Relaxed structures: IrGeSe

In IrGeSe, one Se atom in 12 was replaced by P or Te. All runs used one cell of 36 atoms, in which the atoms and the lattice relaxed.

IrGeSe (P-1), relaxed in r2SCAN:
{"group": "P-1", "cell": {"a": 6.15, "b": 6.156, "c": 6.262, "alpha": 113.41, "beta": 90.01, "gamma": 90.0}, "sites": [["Ge", "2i", 0.1417, 0.1551, 0.3257], ["Ge", "2i", 0.3584, 0.1552, 0.8257], ["Ir", "2i", 0.0034, 0.2284, 0.7089], ["Ir", "2i", 0.4967, 0.2283, 0.2089], ["Se", "2i", 0.1193, 0.6595, 0.8681], ["Se", "2i", 0.3806, 0.6594, 0.368]]}

IrGeSe (P-1), relaxed in PBEsol:
{"group": "P-1", "cell": {"a": 6.113, "b": 6.12, "c": 6.241, "alpha": 90.01, "beta": 113.76, "gamma": 90.0}, "sites": [["Ge", "2i", 0.1559, 0.1427, 0.324], ["Ge", "2i", 0.156, 0.3574, 0.824], ["Ir", "2i", 0.23, 0.4988, 0.2078], ["Ir", "2i", 0.2301, 0.0013, 0.7077], ["Se", "2i", 0.3397, 0.8795, 0.1288], ["Se", "2i", 0.3399, 0.6205, 0.6289]]}

IrGeSe (started in P-1), relaxed in HSE06:
{"group": "P2_1/c", "cell": {"a": 6.12, "b": 6.129, "c": 6.234, "beta": 113.69}, "sites": [["Ge", "4e", 0.3438, 0.1421, 0.6754], ["Ir", "4e", 0.2702, 0.0018, 0.2913], ["Se", "4e", 0.1606, 0.6189, 0.3697]]}

P substituting for Se in IrGeSe (P-1), 1 in 12, relaxed in r2SCAN:
36
Lattice="6.1295 6.1536 -0.0191 2.4674 -6.135 -5.7278 -3.641 6.1509 -5.7364" pbc="T T T"
Ge 3.57 3.968 -10.474
Ir 2.829 6.15 -9.808
Ge -1.026 0.897 -9.579
Se 1.955 2.363 -9.353
P -0.612 3.831 -7.879
Se 5.464 3.817 -7.86
Ge 2.316 -0.857 -7.593
Ge 2.307 5.299 -7.608
Ir 4.592 0.034 -7.416
Ir 4.594 6.179 -7.421
Ir 1.522 3.125 -6.955
Ir 1.59 -3.046 -6.917
Ir 1.606 9.249 -6.942
Ge 3.981 8.471 -6.822
Ge 3.846 2.217 -6.748
Se 6.849 0.747 -6.495
Se 0.698 0.754 -6.486
Se 0.735 6.893 -6.487
Se 4.227 -0.722 -4.989
Se -1.886 5.403 -4.998
Se 4.222 5.423 -5.005
Ge 1.093 -2.197 -4.697
Ge 1.067 3.951 -4.747
Ir 3.373 9.204 -4.562
Ir 3.351 -3.067 -4.491
Ir 3.356 3.059 -4.542
Ir 0.344 -0.014 -4.064
Ir 0.347 6.135 -4.065
Ge 2.629 0.867 -3.874
Ge 2.629 7.026 -3.893
Se -0.518 2.343 -3.611
Se 5.606 2.349 -3.625
Se 2.995 3.801 -2.119
Ge 5.999 5.266 -1.886
Ir 2.16 -0.044 -1.695
Ge 1.396 2.177 -0.995

P substituting for Se in IrGeSe (P-1), 1 in 12, relaxed in PBEsol:
36
Lattice="6.0861 6.1233 -0.0444 2.4731 -6.1043 -5.702 -3.5939 6.123 -5.6896" pbc="T T T"
Ge 3.576 3.956 -10.415
Ir 2.833 6.135 -9.755
Ge -0.972 0.902 -9.528
Se 1.975 2.345 -9.288
P -0.571 3.827 -7.85
Se 5.46 3.808 -7.854
Ge 2.313 5.267 -7.563
Ge 2.32 -0.859 -7.546
Ir 4.602 0.021 -7.397
Ir 4.602 6.137 -7.402
Ir 1.592 -3.043 -6.873
Ir 1.53 3.096 -6.912
Ir 1.608 9.191 -6.9
Ge 3.988 8.43 -6.813
Ge 3.853 2.202 -6.735
Se 6.823 0.751 -6.465
Se 0.715 0.759 -6.431
Se 0.751 6.867 -6.434
Se 4.219 -0.725 -4.994
Se -1.853 5.37 -4.982
Se 4.214 5.391 -5.012
Ge 1.096 -2.179 -4.66
Ge 1.069 3.939 -4.713
Ir 3.379 9.172 -4.558
Ir 3.36 -3.039 -4.487
Ir 3.363 3.059 -4.536
Ir 0.343 0.001 -4.033
Ir 0.346 6.12 -4.036
Ge 2.633 0.872 -3.872
Ge 2.633 6.999 -3.891
Se -0.504 2.325 -3.571
Se 5.577 2.331 -3.608
Se 2.984 3.79 -2.137
Ge 5.954 5.234 -1.889
Ir 2.164 -0.056 -1.701
Ge 1.399 2.157 -1.004

P substituting for Se in IrGeSe (P-1), 1 in 12, relaxed in HSE06:
36
Lattice="6.0931 6.1323 -0.037 2.4717 -6.1159 -5.6977 -3.6038 6.1308 -5.6864" pbc="T T T"
Ge 3.571 3.956 -10.407
Ir 2.83 6.137 -9.749
Ge -0.984 0.896 -9.519
Se 1.968 2.358 -9.284
P -0.584 3.817 -7.836
Se 5.455 3.8 -7.834
Ge 2.31 5.275 -7.556
Ge 2.317 -0.858 -7.542
Ir 4.599 0.022 -7.382
Ir 4.599 6.148 -7.387
Ir 1.593 -3.046 -6.874
Ir 1.535 3.101 -6.907
Ir 1.605 9.207 -6.897
Ge 3.983 8.435 -6.798
Ge 3.855 2.203 -6.722
Se 6.833 0.74 -6.463
Se 0.719 0.748 -6.434
Se 0.752 6.866 -6.435
Se 4.213 -0.721 -4.979
Se -1.867 5.389 -4.969
Se 4.208 5.407 -4.993
Ge 1.094 -2.186 -4.656
Ge 1.066 3.944 -4.71
Ir 3.355 -3.051 -4.482
Ir 3.36 3.058 -4.523
Ir 3.375 9.183 -4.542
Ir 0.344 -0.006 -4.034
Ir 0.344 6.125 -4.036
Ge 2.633 0.867 -3.861
Ge 2.631 7.006 -3.88
Se -0.502 2.34 -3.576
Se 5.586 2.342 -3.608
Se 2.98 3.787 -2.125
Ge 5.962 5.244 -1.883
Ir 2.162 -0.049 -1.691
Ge 1.399 2.165 -1.007

Te substituting for Se in IrGeSe (P-1), 1 in 12, relaxed in r2SCAN:
36
Lattice="6.1732 6.1612 -0.0027 2.5083 -6.1813 -5.7697 -3.6963 6.1726 -5.75" pbc="T T T"
Ge 3.589 3.945 -10.515
Ir 2.845 6.133 -9.841
Ge -1.05 0.866 -9.643
Se 1.973 2.327 -9.407
Te -0.68 3.817 -7.86
Se 5.528 3.806 -7.884
Ge 2.363 -0.882 -7.648
Ge 2.354 5.278 -7.635
Ir 4.646 0.007 -7.445
Ir 4.618 6.159 -7.429
Ir 1.614 -3.063 -6.979
Ir 1.654 3.081 -6.951
Ir 1.574 9.273 -6.949
Ge 3.924 2.194 -6.757
Ge 3.807 8.299 -6.718
Se 0.732 0.72 -6.525
Se 6.905 0.725 -6.529
Se 0.7 6.907 -6.52
Se 4.276 -0.744 -5.015
Se -1.93 5.444 -4.985
Se 4.275 5.421 -4.994
Ge 1.111 -2.213 -4.772
Ge 1.116 3.953 -4.758
Ir 3.392 -3.122 -4.597
Ir 3.398 3.055 -4.553
Ir 3.351 9.221 -4.54
Ir 0.358 -0.023 -4.088
Ir 0.354 6.143 -4.088
Ge 2.636 0.877 -3.89
Ge 2.628 7.035 -3.876
Se -0.535 2.348 -3.647
Se 5.659 2.337 -3.644
Se 3.026 3.829 -2.132
Ge 6.019 5.295 -1.878
Ir 2.118 0.059 -1.677
Ge 1.385 2.241 -1.033

Te substituting for Se in IrGeSe (P-1), 1 in 12, relaxed in PBEsol:
36
Lattice="6.1269 6.1296 -0.0258 2.5138 -6.1523 -5.746 -3.6491 6.143 -5.7016" pbc="T T T"
Ge 3.593 3.932 -10.457
Ir 2.847 6.116 -9.787
Ge -0.995 0.867 -9.592
Se 1.989 2.306 -9.34
Se 5.52 3.794 -7.878
Te -0.649 3.8 -7.824
Ge 2.367 -0.885 -7.603
Ge 2.354 5.244 -7.589
Ir 4.655 -0.007 -7.427
Ir 4.627 6.114 -7.411
Ir 1.617 -3.062 -6.939
Ir 1.66 3.047 -6.907
Ir 1.574 9.214 -6.907
Ge 3.933 2.175 -6.741
Ge 3.808 8.244 -6.699
Se 0.748 0.721 -6.472
Se 6.876 0.728 -6.498
Se 0.715 6.879 -6.468
Se 4.267 -0.75 -5.019
Se -1.895 5.41 -4.967
Se 4.264 5.385 -4.999
Ge 1.114 -2.195 -4.741
Ge 1.116 3.939 -4.724
Ir 3.402 -3.096 -4.594
Ir 3.404 3.052 -4.545
Ir 3.356 9.19 -4.532
Ir 0.358 -0.01 -4.058
Ir 0.352 6.125 -4.06
Ge 2.641 0.877 -3.887
Ge 2.631 7.006 -3.873
Se -0.522 2.328 -3.606
Se 5.629 2.317 -3.625
Se 3.015 3.818 -2.149
Ge 5.971 5.262 -1.88
Ir 2.118 0.052 -1.68
Ge 1.387 2.227 -1.045

Te substituting for Se in IrGeSe (P-1), 1 in 12, relaxed in HSE06:
36
Lattice="6.1354 6.1394 -0.0199 2.5099 -6.1602 -5.7399 -3.6576 6.1507 -5.7016" pbc="T T T"
Ge 3.588 3.934 -10.451
Ir 2.847 6.121 -9.784
Ge -1.006 0.865 -9.584
Se 1.989 2.321 -9.341
Se 5.512 3.79 -7.858
Te -0.659 3.801 -7.814
Ge 2.361 -0.883 -7.599
Ge 2.352 5.256 -7.585
Ir 4.648 -0.003 -7.412
Ir 4.621 6.127 -7.396
Ir 1.613 -3.063 -6.938
Ir 1.656 3.058 -6.908
Ir 1.573 9.23 -6.906
Ge 3.929 2.182 -6.729
Ge 3.809 8.262 -6.689
Se 0.749 0.715 -6.476
Se 6.884 0.719 -6.497
Se 0.716 6.879 -6.471
Se 4.262 -0.74 -5.003
Se -1.906 5.427 -4.957
Se 4.26 5.403 -4.983
Ge 1.111 -2.202 -4.739
Ge 1.114 3.941 -4.725
Ir 3.398 -3.103 -4.582
Ir 3.402 3.053 -4.534
Ir 3.354 9.198 -4.522
Ir 0.359 -0.013 -4.06
Ir 0.353 6.13 -4.061
Ge 2.641 0.876 -3.878
Ge 2.632 7.012 -3.864
Se -0.519 2.342 -3.613
Se 5.64 2.332 -3.626
Se 3.011 3.814 -2.136
Ge 5.979 5.273 -1.876
Ir 2.118 0.052 -1.672
Ge 1.388 2.231 -1.038
